Relaxed structures: amorphous SiO2/HfO2 with an oxide layer of 75% Ce and 25% Nd

Each slab has the added oxide between SiO2 below and HfO2 above. Learned potentials melted, quenched and relaxed it. DFT then relaxed only its middle, for up to 12 steps.

A slab (Ce6Hf24Nd2O111Si24), relaxed in r2SCAN:
167
Lattice="10.5 0 0 0 10.5 0 0 0 30" pbc="T T F"
O 6.931 1.698 5.446
O 6.355 4.455 5.676
O 7.755 9.486 5.67
O 8.863 3.273 5.795
O 6.727 7.056 5.945
O 9.401 7.14 6.033
Si 7.271 3.165 6.09
Si 6.895 0.259 6.248
O 5.298 10.439 6.25
O 0.881 2.665 6.283
Si 8.002 7.991 6.332
O 4.234 6.1 6.36
Si 5.842 5.8 6.491
O 1.516 6.285 6.499
O 3.029 1.208 6.868
Si 10.006 3.238 6.932
O 3.01 3.944 6.89
Si 10.464 6.344 7.039
Si 2.876 5.554 7.084
Si 2.219 2.569 7.202
O 10.113 4.796 7.378
Si 4.367 0.51 7.453
O 7.133 3.147 7.703
O 7.339 0.576 7.806
O 8.03 8.326 7.917
O 6.109 5.636 8.078
O 9.803 2.257 8.251
O 5.075 1.674 8.356
O 4.183 9.731 8.415
O 10.271 7.116 8.463
Si 6.678 1.872 8.573
O 2.779 5.827 8.684
O 1.797 2.549 8.782
Si 8.895 7.682 9.121
O 5.87 7.971 9.36
Si 0.337 2.58 9.484
Si 6.303 6.404 9.453
O 7.888 6.419 9.742
Si 4.594 8.868 9.687
O 7.07 2.135 10.117
Si 3.497 6.132 10.071
O 0.354 4.064 10.188
O 5.053 5.726 10.299
O 3.478 7.79 10.29
O 9.042 8.548 10.455
O 0.27 1.46 10.648
O 4.969 9.827 10.927
O 2.748 0.709 11.065
O 2.596 5.458 11.219
Si 1.321 4.429 11.461
O 4.995 1.963 11.622
Si 4.22 0.571 11.719
Si 1.482 1.465 11.741
Si 6.584 2.369 11.69
O 1.899 3.018 12.007
O 6.638 3.951 12.117
O 0.467 5.243 12.532
Nd 8.227 8.2 12.568
O 7.269 1.314 12.695
O 6.134 6.635 12.757
O 8.472 5.732 12.941
Nd 3.744 7.81 12.909
O 1.095 0.751 13.125
Si 6.864 5.228 13.14
O 1.704 8.551 13.143
O 9.347 3.186 13.179
O 4.111 10.453 13.18
Si 9.709 4.714 13.426
O 9.758 9.586 13.593
Si 0.865 9.728 13.816
Ce 8.931 1.326 14.343
O 7.201 9.354 14.532
O 6.779 4.724 14.676
O 4.591 8.558 14.79
O 10.059 5.101 14.923
Ce 5.509 0.208 14.967
O 2.958 3.425 15.009
O 3.692 6.167 14.972
O 1.284 10.033 15.365
O 7.094 1.716 15.533
O 10.488 2.055 15.542
Si 3.244 4.777 15.823
Si 4.541 7.336 15.841
Ce 1.993 1.724 16.097
O 6.065 6.933 16.142
O 10.077 7.93 16.108
O 3.81 0.292 16.55
Hf 10.369 5.976 16.619
O 8.803 10.498 16.649
O 4.6 4.519 16.732
Hf 6.779 5.038 16.673
O 1.938 5.17 16.72
Ce 7.85 8.578 16.67
O 6.194 10.215 17.016
O 8.366 6.242 17.096
O 3.735 7.85 17.111
O 7.768 3.47 17.526
Ce 0.821 9.18 17.478
Hf 7.509 1.397 17.569
O 10.247 4.375 17.909
O 1.393 0.784 17.952
Hf 4.439 9.49 18.147
O 2.698 2.96 18.327
O 5.67 2.311 18.378
O 0.751 6.941 18.351
O 6.099 8.281 18.53
O 9.407 8.925 18.75
Hf 4.505 3.968 18.784
O 5.906 5.411 18.755
O 9.118 1.544 18.915
Hf 1.449 4.524 18.944
O 2.493 8.982 18.876
O 3.159 5.512 19.378
O 7.121 0.278 19.517
Ce 8.929 3.719 19.549
O 4.043 0.385 19.683
Hf 2.079 1.384 19.846
O 8.087 5.804 19.986
Hf 6.254 7.022 19.998
Hf 9.643 7.084 20.019
Hf 2.383 7.3 20.033
Hf 9.138 10.386 20.144
Hf 5.705 1.452 20.187
O 0.905 3.026 20.3
O 0.554 0.296 20.359
O 0.477 5.579 20.382
O 4.294 7.879 20.498
O 7.346 2.912 20.605
O 4.267 2.995 20.564
O 7.858 8.314 20.631
O 0.668 8.235 20.686
O 2.416 1.711 22.209
O 5.918 1.712 22.208
O 9.414 1.706 22.206
O 2.41 6.96 22.207
O 5.917 6.962 22.204
O 9.419 6.955 22.204
O 2.417 4.237 22.397
O 5.916 4.238 22.395
O 9.416 4.231 22.401
O 2.416 9.486 22.398
O 5.916 9.488 22.396
O 9.418 9.483 22.397
Hf 0.666 3.118 22.689
Hf 4.166 3.121 22.69
Hf 7.665 3.118 22.691
Hf 0.665 8.366 22.691
Hf 4.164 8.372 22.687
Hf 7.665 8.37 22.685
Hf 2.416 0.453 23.79
Hf 5.917 0.454 23.789
Hf 9.416 0.452 23.789
Hf 2.416 5.704 23.788
Hf 5.916 5.705 23.786
Hf 9.416 5.703 23.789
O 0.664 1.743 24.161
O 4.166 1.746 24.16
O 7.666 1.745 24.165
O 0.667 4.553 24.215
O 4.167 4.555 24.215
O 7.663 4.556 24.215
O 0.663 6.994 24.165
O 4.164 6.996 24.157
O 7.665 6.997 24.157
O 0.666 9.802 24.217
O 4.167 9.804 24.217
O 7.665 9.804 24.212

A slab (Ce6Hf24Nd2O111Si24), relaxed in r2SCAN:
167
Lattice="10.5 0 0 0 10.5 0 0 0 30" pbc="T T F"
O 0.493 5.216 5.447
O 2.573 7.153 5.635
O 10.473 7.84 5.89
O 10.097 2.412 6.051
Si 1.056 6.641 6.073
O 5.292 7.533 6.155
O 3.752 9.564 6.187
O 7.954 8.522 6.3
Si 0.107 3.94 6.439
O 7.368 5.939 6.515
Si 3.743 7.962 6.487
O 5.491 1.182 6.653
Si 6.806 7.455 6.77
Si 9.496 8.738 6.842
O 10.063 10.273 6.777
O 2.925 1.389 6.926
Si 4.159 0.345 7.079
O 1.523 3.655 7.143
O 8.011 1.134 7.187
Si 9.605 1.288 7.159
O 6.892 3.44 7.307
O 9.396 4.462 7.377
Si 7.82 4.749 7.54
Si 6.64 1.864 7.584
O 1.114 6.364 7.665
Si 2.595 2.684 7.817
O 3.906 3.559 8.136
O 3.295 7.754 8.052
O 6.683 7.696 8.382
O 9.544 8.254 8.403
O 5.128 5.672 8.604
O 4.412 10.347 8.616
O 10.08 1.79 8.653
Si 2.109 6.927 8.797
O 7.615 5.301 9.059
O 6.284 1.548 9.15
O 2.072 2.208 9.253
Si 4.027 4.717 9.257
Si 6.416 6.373 9.267
O 2.699 5.611 9.543
Si 5.307 0.452 9.831
O 1.328 7.949 9.752
Si 10.219 8.146 9.848
Si 0.568 2.101 9.886
O 10.351 3.407 10.529
O 9.58 6.814 10.453
O 4.564 4.16 10.69
O 9.91 9.375 10.839
O 5.94 9.743 10.765
O 6.236 6.423 10.881
O 0.644 1.088 11.131
O 4.679 1.178 11.19
Si 9.616 3.5 11.976
O 8.774 4.914 11.958
Si 9.462 6.393 11.987
Si 0.218 10.251 11.95
Ce 6 4.701 12.133
Si 5.354 10.483 12.143
O 1.601 9.492 12.337
O 8.447 2.499 12.434
O 0.478 6.207 12.582
O 8.525 7.397 12.799
O 4.175 9.752 12.947
O 0.411 3.588 13.012
O 6.542 0.25 13.199
O 9.844 0.001 13.283
Si 2.668 9.645 13.546
O 4.921 2.974 13.677
Si 0.845 5.045 13.655
O 5.22 6.058 13.771
O 2.413 4.93 14.087
Ce 8.029 8.978 14.116
O 7.252 4.587 14.211
O 2.272 0.543 14.349
Ce 7.535 2.07 14.424
Ce 3.067 2.697 14.472
O 2.667 8.357 14.489
O 10.415 5.271 14.927
Si 6.436 5.823 14.85
O 9.759 8.611 15.262
O 8.107 0.21 15.391
O 7.018 7.215 15.377
Nd 3.426 6.643 15.504
O 9.309 2.591 15.567
Nd 0.087 0.435 15.657
O 1.375 2.757 16.119
O 5.618 5.201 16.209
O 4.075 2.977 16.449
O 6.706 2.645 16.487
Hf 10.158 4.115 16.535
O 1.58 6.23 16.744
Hf 10.498 7.561 16.747
Si 5.492 3.646 16.802
O 1.241 9.236 16.819
O 9.194 5.942 16.93
O 8.689 3.866 18.191
Ce 7.479 6.098 18.206
O 8.832 8.136 18.167
O 3.386 0.556 18.305
Ce 2.283 2.485 18.299
O 3.362 7.676 18.307
O 8.636 0.706 18.396
O 0.796 0.764 18.359
O 5.913 3.972 18.366
O 0.725 4.3 18.369
O 3.375 4.488 18.426
O 6.187 7.898 18.414
O 6.113 0.661 18.522
O 0.792 7.659 18.707
Hf 2.099 9.489 18.658
Hf 7.396 2.328 18.764
Hf 2.123 6.023 18.846
Hf 7.412 9.564 18.854
O 8.852 6.007 19.918
Hf 4.749 7.731 19.937
Hf 4.69 0.68 19.965
Hf 10.041 0.781 19.973
Hf 9.964 4.16 19.989
Hf 4.684 4.305 20.041
O 3.662 2.476 20.058
Hf 9.878 7.787 20.078
O 3.602 9.422 20.197
O 8.802 2.453 20.267
O 6.101 5.93 20.281
O 3.566 6.066 20.344
O 8.79 9.511 20.339
O 0.837 2.509 20.382
O 6.157 2.492 20.428
O 0.86 9.547 20.383
O 0.842 5.866 20.477
O 6.127 9.459 20.461
O 4.975 0.727 22.102
O 10.226 0.724 22.098
O 4.975 4.231 22.105
O 10.227 4.225 22.094
O 4.975 7.727 22.105
O 10.224 7.724 22.095
O 2.255 0.723 22.302
O 7.505 0.723 22.289
O 2.256 4.222 22.299
O 7.505 4.223 22.29
O 2.256 7.725 22.3
O 7.502 7.721 22.297
Hf 1.143 2.473 22.584
Hf 6.39 2.473 22.58
Hf 1.143 5.973 22.58
Hf 6.388 5.971 22.588
Hf 1.142 9.473 22.583
Hf 6.39 9.473 22.582
Hf 3.729 0.723 23.69
Hf 8.976 0.721 23.68
Hf 3.728 4.223 23.691
Hf 8.978 4.221 23.679
Hf 3.728 7.723 23.692
Hf 8.979 7.72 23.681
O 2.583 2.474 24.116
O 5.025 2.476 24.056
O 7.832 2.471 24.103
O 10.274 2.476 24.054
O 2.582 5.974 24.111
O 5.025 5.974 24.066
O 7.833 5.969 24.109
O 10.274 5.971 24.051
O 2.584 9.474 24.115
O 5.027 9.476 24.061
O 7.833 9.474 24.104
O 10.274 9.47 24.055

A slab (Ce6Hf24Nd2O111Si24), relaxed in r2SCAN:
167
Lattice="10.5 0 0 0 10.5 0 0 0 29" pbc="T T F"
O 1.396 0.926 5.016
O 4.021 1.155 5.058
O 2.792 8.955 5.063
O 6.609 2.054 5.212
O 0.823 3.657 5.322
Si 2.76 0.124 5.476
O 9.337 1.757 5.463
O 4.261 6.503 5.513
O 4.731 3.863 5.586
Si 0.438 2.083 5.706
Si 5.057 2.26 5.744
O 1.676 6.366 5.91
Si 2.963 7.455 5.894
O 9.622 5.495 6.123
Si 7.914 2.068 6.217
Si 0.707 5.04 6.26
Si 5.08 5.308 6.311
O 6.716 5.609 6.324
O 8.079 3.522 6.921
Si 8.201 5.135 6.893
O 2.84 0.066 7.095
O 0.707 1.94 7.288
O 7.493 1.018 7.407
O 5.08 1.998 7.357
O 3.342 8.028 7.371
O 5.368 9.921 7.67
O 1.086 4.467 7.772
O 4.499 5.243 7.84
Si 3.788 9.513 7.864
Si 6.01 0.874 8.086
O 8.447 5.785 8.35
Si 0.792 3.009 8.491
O 2.279 2.738 9.07
Si 4.892 5.281 9.396
O 3.393 9.835 9.408
O 6.279 1.094 9.649
O 10.289 2.645 9.736
O 6.397 4.791 9.768
Si 8.477 6.496 9.766
O 9.739 7.478 9.805
O 4.699 6.807 9.904
O 1.675 8.269 10.188
O 0.935 0.318 10.252
O 4.013 4.284 10.283
O 7.213 7.305 10.336
Si 3.092 2.958 10.411
Si 2.203 9.785 10.508
O 1.021 5.699 10.603
O 8.787 0.688 10.712
Si 0.562 7.273 10.704
Si 10.283 1.33 10.757
Si 7.271 1.306 10.905
O 8.707 5.288 10.874
Si 5.692 7.637 10.871
O 5.668 9.234 10.938
O 3.685 1.637 11.013
O 7.554 2.882 11.05
Si 7.291 4.437 11.094
O 2.075 3.504 11.62
Si 1.637 5.038 11.941
O 2.542 9.841 12.091
O 6.648 0.779 12.31
O 0.249 7.495 12.279
O 0.146 1.656 12.372
O 6.829 5.032 12.506
O 2.807 5.985 12.515
O 5.36 7.334 12.457
Hf 6.005 9.405 12.912
Nd 3.043 1.565 13.173
O 5.021 2.822 13.187
O 0.535 4.862 13.183
Ce 8.94 6.455 13.277
O 7.71 8.432 13.405
O 8.45 2.449 13.629
Ce 4.686 5.037 13.571
Nd 2.482 8.066 13.686
Si 9.899 1.857 13.842
O 4.422 9.522 14.089
Hf 6.576 2.2 14.328
O 2.704 3.708 14.271
Si 1.212 4.2 14.579
O 9.904 0.444 14.692
O 9.919 7.953 14.663
O 6.763 0.056 14.762
O 0.286 2.855 14.826
Hf 8.526 9.479 14.915
O 6.024 4.227 15.04
O 8.894 5.593 15.085
O 3.809 6.41 15.085
O 2.636 0.273 15.224
O 1.186 5.314 15.734
O 5.093 1.772 15.807
O 1.814 8.115 15.971
Hf 4.695 10.342 15.974
O 7.589 2.577 16.205
Ce 9.974 6.788 16.599
O 8.428 8.597 16.642
O 5.675 8.708 16.682
Ce 1.397 10.201 16.797
Hf 2.774 6.379 16.85
Ce 5.721 3.71 17.09
Ce 9.221 2.928 17.5
O 6.254 6.051 17.546
O 3.583 4.594 17.672
O 3.521 10.487 17.682
O 0.493 1.516 17.817
Si 5.55 7.539 17.785
O 10.042 4.823 17.913
O 1.136 6.787 18.113
O 3.984 7.339 18.077
O 7.267 0.324 18.157
O 10.277 9.61 18.23
O 7.324 3.879 18.502
Hf 8.192 9.058 18.61
O 8.988 7.11 18.892
O 5.123 2.362 19.096
O 6.502 7.888 19.107
O 8.964 2.044 19.502
Hf 7.151 5.777 19.522
Hf 0.016 0.656 19.641
Hf 3.631 0.736 19.598
O 2.552 2.386 19.575
Hf 3.532 4.056 19.6
Hf 0.079 5.882 19.624
Hf 6.887 1.432 19.711
O 5.387 4.933 20.133
O 1.831 4.966 20.145
O 1.858 10.315 20.104
O 5.447 0.006 20.197
O 8.825 10.083 20.229
O 8.869 4.971 20.251
O 0.116 0.993 21.807
O 3.626 0.993 21.809
O 7.116 0.994 21.81
O 0.12 6.245 21.807
O 3.624 6.242 21.808
O 7.118 6.244 21.808
O 0.12 3.713 21.996
O 3.622 3.712 21.998
O 7.125 3.714 22
O 0.116 8.965 22.011
O 3.62 8.964 22.008
O 7.114 8.963 22.009
Hf 1.872 4.827 22.285
Hf 5.373 4.83 22.285
Hf 8.872 4.828 22.287
Hf 1.868 10.075 22.291
Hf 5.368 10.08 22.297
Hf 8.865 10.077 22.294
Hf 0.118 2.241 23.39
Hf 3.62 2.241 23.392
Hf 7.12 2.242 23.394
Hf 0.117 7.487 23.397
Hf 3.619 7.488 23.396
Hf 7.115 7.488 23.398
O 1.868 0.941 23.764
O 5.369 0.945 23.773
O 8.866 0.942 23.766
O 1.869 3.383 23.81
O 5.371 3.388 23.811
O 8.873 3.386 23.816
O 1.868 6.188 23.763
O 5.369 6.19 23.767
O 8.869 6.19 23.765
O 1.868 8.631 23.819
O 5.365 8.635 23.826
O 8.864 8.632 23.821

A slab (Ce6Hf24Nd2O111Si24), relaxed in r2SCAN:
167
Lattice="10.5 0 0 0 10.5 0 0 0 30" pbc="T T F"
O 1.267 0.123 5.494
O 0.49 7.967 5.598
O 6.557 0.323 5.688
O 2.345 2.781 5.666
O 9.202 10.196 5.735
O 3.813 0.568 5.806
O 9.549 5.747 5.987
Si 2.338 1.19 6.123
O 5.148 8.707 6.095
Si 0.176 9.542 6.066
O 1.743 5.409 6.151
O 7.135 4.186 6.312
O 4.388 4.452 6.379
Si 0.481 6.482 6.384
O 7.004 6.656 6.407
Si 5.132 10.328 6.351
Si 2.765 4.144 6.521
Si 7.849 10.387 6.619
Si 8.097 5.47 6.688
Si 6.256 7.944 7.026
Si 5.749 4.013 7.202
O 7.51 8.94 7.29
O 1.971 1.234 7.707
O 0.181 9.492 7.68
O 5.652 2.505 7.756
O 7.8 0.941 7.881
O 5.297 0.058 7.977
O 0.517 6.892 7.958
O 2.685 3.723 8.091
O 8.501 5.274 8.263
O 5.387 7.601 8.357
Si 6.307 1.23 8.528
O 5.978 4.854 8.593
Si 0.326 8.301 8.748
Si 2.272 2.344 8.837
Si 7.328 5.359 9.349
O 3.593 1.872 9.667
O 9.559 8.134 9.735
O 1.57 8.722 9.734
O 7.185 6.888 9.883
O 1.121 2.541 9.952
Si 5.602 7.313 9.956
O 6.221 1.475 10.096
O 5.058 8.668 10.64
O 7.288 4.4 10.661
Si 4.768 1.885 10.756
O 5.079 6.014 10.884
O 0.729 0.31 11.21
Si 1.362 9.319 11.247
Si 9.375 7.868 11.342
O 4.935 3.353 11.404
Si 0.755 1.939 11.45
Si 5.838 4.69 11.553
O 4.5 0.636 11.74
O 9.259 6.287 11.729
Si 4.399 9.526 11.849
O 9.892 2.696 11.939
O 8.112 8.718 11.883
O 0.289 8.381 12.014
O 2.806 9.21 12.029
O 1.891 2.112 12.604
Ce 8.809 4.484 12.694
O 6.573 4.852 12.965
O 5.25 9.129 13.17
Hf 7.364 9.373 13.589
O 3.399 4.203 13.819
O 7.338 0.785 14.026
O 10.325 4.732 14.23
O 4.929 1.948 14.272
Ce 2.831 2.26 14.501
O 9.057 8.76 14.53
Si 6.379 1.772 14.941
Si 3.659 5.248 15.021
O 2.257 6.106 15.022
O 4.875 6.335 15.046
O 7.957 6.382 15.053
O 7.261 3.13 15.186
Nd 4.33 8.63 15.336
Si 0.777 5.478 15.38
O 6.561 8.82 15.38
O 0.866 1.152 15.61
Si 9.012 7.515 15.566
O 10.486 6.865 15.786
O 3.225 0.264 15.981
Nd 9.69 2.721 16.138
O 4.071 4.289 16.292
Ce 6.684 5.152 16.259
O 6.066 1.01 16.371
O 1.015 4.239 16.374
Ce 1.224 9.856 16.676
O 2.654 8.236 16.837
O 8.714 0.733 17.017
O 8.492 4.542 17.023
O 8.592 8.195 17.003
Hf 7.175 9.896 16.953
O 5.25 9.409 17.853
Ce 4.118 1.027 18.058
O 5.158 2.887 18.387
O 4.907 6.369 18.363
O 10.189 2.695 18.519
O 2.492 2.537 18.565
Ce 3.595 4.508 18.591
O 10.39 9.691 18.568
O 7.548 6.219 18.718
O 2.318 6.345 18.733
O 2.549 9.908 18.682
O 10.079 6.231 18.779
Hf 3.565 7.964 18.789
O 7.725 2.715 18.894
O 7.728 9.736 18.91
Hf 8.965 1.057 19.088
Hf 8.93 4.498 19.088
Hf 9.009 7.911 19.097
O 5.212 0.883 20.015
Hf 1.176 2.664 20.188
Hf 6.244 2.768 20.215
Hf 6.19 6.265 20.184
O 5.14 4.532 20.315
Hf 1.01 6.206 20.265
O 5.096 8.082 20.265
Hf 6.28 9.709 20.337
Hf 1.183 9.809 20.273
O 10.416 0.985 20.456
O 10.428 4.394 20.453
O 10.435 8.036 20.515
O 2.397 4.444 20.62
O 2.466 8.059 20.613
O 7.649 0.972 20.745
O 7.64 4.531 20.7
O 7.657 7.945 20.694
O 2.385 1.001 20.773
O 6.506 6.241 22.347
O 1.263 2.741 22.357
O 6.509 2.747 22.362
O 1.254 6.245 22.361
O 1.256 9.736 22.363
O 6.509 9.736 22.355
O 3.78 6.241 22.549
O 3.787 2.739 22.556
O 9.036 2.743 22.55
O 9.034 6.244 22.559
O 3.784 9.739 22.55
O 9.035 9.744 22.563
Hf 2.672 0.989 22.842
Hf 7.922 0.993 22.846
Hf 2.67 4.49 22.84
Hf 7.919 4.494 22.841
Hf 2.666 7.99 22.844
Hf 7.921 7.992 22.841
Hf 0.006 2.743 23.939
Hf 5.255 2.74 23.945
Hf 0.005 6.242 23.948
Hf 5.257 6.24 23.932
Hf 0.007 9.742 23.95
Hf 5.255 9.738 23.938
O 1.3 0.992 24.312
O 6.548 0.99 24.313
O 1.299 4.494 24.312
O 6.549 4.497 24.313
O 1.298 7.993 24.322
O 6.548 7.987 24.308
O 4.109 0.988 24.369
O 9.36 0.999 24.374
O 4.108 4.492 24.366
O 9.358 4.491 24.369
O 4.108 7.99 24.365
O 9.357 7.993 24.375

A slab (Ce6Hf24Nd2O111Si24), relaxed in r2SCAN:
167
Lattice="10.5 0 0 0 10.5 0 0 0 30" pbc="T T F"
O 7.506 3.908 5.365
O 10.264 2.8 5.642
O 5.923 6.235 5.554
Si 6.281 4.722 6.126
Si 8.931 3.667 6.151
O 4.933 3.802 6.198
O 3.517 6.931 6.183
O 5.306 8.948 6.196
O 1.143 0.468 6.272
O 2.437 2.69 6.279
Si 5.055 7.336 6.42
O 4.754 1.205 6.49
O 9.44 5.187 6.461
Si 0.943 2.064 6.558
O 1.452 8.335 6.678
Si 3.985 2.627 6.827
O 1.377 5.684 7.003
Si 2.263 7.018 7.186
Si 4.836 10.209 7.155
Si 1.723 9.815 7.257
O 8.547 2.899 7.534
O 6.855 5.044 7.615
O 3.308 9.922 7.582
Si 10.419 5.594 7.682
O 5.298 7.05 8.007
O 0.447 2.175 8.127
O 3.798 2.827 8.431
O 10.167 6.987 8.459
O 5.816 10.239 8.461
Si 6.586 6.3 8.6
Si 9.658 3 8.712
O 7.691 7.498 8.665
O 1.031 9.946 8.679
O 2.628 7.058 8.767
O 10.247 4.505 8.864
Si 9.052 7.542 9.508
O 9.336 9.106 9.815
Si 5.798 0.203 10.001
Si 3.884 2.545 10.022
O 9.272 2.4 10.107
O 6.324 5.69 10.075
Si 0.361 9.57 10.071
O 4.427 1.029 10.278
O 7.016 1.209 10.312
Si 2.375 7.295 10.33
O 4.842 3.634 10.71
O 1.127 8.27 10.672
O 2.45 2.653 10.786
O 8.972 6.678 10.859
O 6.024 9.4 10.943
Si 8.028 2.167 11.092
O 2.114 5.892 11.053
O 3.623 7.97 11.112
O 0.337 0.224 11.19
Si 6.056 4.566 11.223
O 7.372 3.598 11.388
O 8.73 1.499 12.396
Si 2.197 2.716 12.392
Si 10.248 0.872 12.546
Si 6.282 9.315 12.547
O 5.853 5.195 12.671
Si 1.957 5.726 12.673
Si 3.692 8.13 12.712
O 0.709 2.198 12.807
O 2.404 4.192 13.009
Ce 9.103 7.041 12.968
O 7.719 8.888 13.039
O 5.654 0.251 13.119
O 3.264 1.713 13.091
O 0.46 5.96 13.145
O 5.256 8.161 13.195
O 3.239 9.592 13.262
O 2.886 6.902 13.364
Si 4.097 0.453 13.637
O 10.238 10.361 13.779
O 8.303 5.389 14.253
Hf 6.292 4.767 14.637
O 5.916 2.925 14.737
O 9.541 7.859 14.948
Ce 9.579 3.059 15.228
O 4.253 0.623 15.258
O 4.837 5.815 15.358
O 8.598 1.2 15.476
Hf 9.342 9.842 15.516
Nd 5.449 7.866 15.913
O 0.872 2.041 16.16
Nd 6.435 1.387 16.267
O 0.089 4.58 16.312
O 7.915 3.781 16.434
Ce 9.083 6.225 16.448
O 7.116 6.363 16.44
Ce 2.316 0.591 16.525
O 7.53 9.403 16.512
O 0.52 9.745 16.589
O 3.797 9.197 16.855
O 2.666 2.34 18.213
O 5.746 2.498 18.325
Ce 0.648 3.692 18.341
O 9.176 7.704 18.322
O 9.122 2.487 18.359
O 5.695 7.819 18.401
O 2.478 4.969 18.521
O 9.156 5.088 18.511
O 5.824 10.369 18.52
O 5.742 5.013 18.604
O 2.283 7.717 18.586
O 9.127 10.328 18.613
O 2.319 10.352 18.617
Hf 7.492 3.756 18.703
Hf 7.462 9.071 18.73
Ce 0.475 8.969 18.779
Hf 4.124 3.76 18.911
Hf 3.979 8.93 18.874
Hf 9.266 1.206 20.049
O 0.604 2.262 20.045
Hf 5.809 1.147 20.084
Hf 2.36 1.212 20.137
Hf 2.251 6.323 20.076
Hf 5.784 6.422 20.061
Hf 9.229 6.361 20.094
O 7.509 2.325 20.229
O 7.509 7.57 20.192
O 4.037 7.476 20.342
O 4.075 2.343 20.369
O 0.521 4.99 20.433
O 0.448 7.468 20.359
O 4.021 4.981 20.549
O 7.529 5.016 20.498
O 4.032 10.279 20.512
O 7.455 10.269 20.521
O 0.503 10.34 20.561
O 2.266 0.907 22.201
O 5.767 0.911 22.201
O 9.267 0.906 22.202
O 2.265 6.155 22.185
O 5.762 6.159 22.184
O 9.269 6.155 22.188
O 2.266 3.625 22.385
O 5.768 3.63 22.388
O 9.27 3.625 22.383
O 2.265 8.88 22.392
O 5.767 8.884 22.395
O 9.265 8.88 22.392
Hf 0.518 4.742 22.667
Hf 4.016 4.741 22.666
Hf 7.519 4.742 22.664
Hf 0.516 9.994 22.684
Hf 4.016 9.994 22.683
Hf 7.517 9.995 22.685
Hf 2.267 2.157 23.783
Hf 5.768 2.159 23.783
Hf 9.269 2.159 23.782
Hf 2.265 7.401 23.774
Hf 5.765 7.402 23.774
Hf 9.266 7.403 23.775
O 0.519 6.106 24.143
O 4.014 6.104 24.142
O 7.514 6.107 24.138
O 0.519 0.86 24.16
O 4.017 0.86 24.158
O 7.517 0.862 24.16
O 0.516 3.304 24.201
O 4.016 3.303 24.199
O 7.52 3.304 24.198
O 0.514 8.547 24.205
O 4.014 8.546 24.203
O 7.517 8.548 24.207
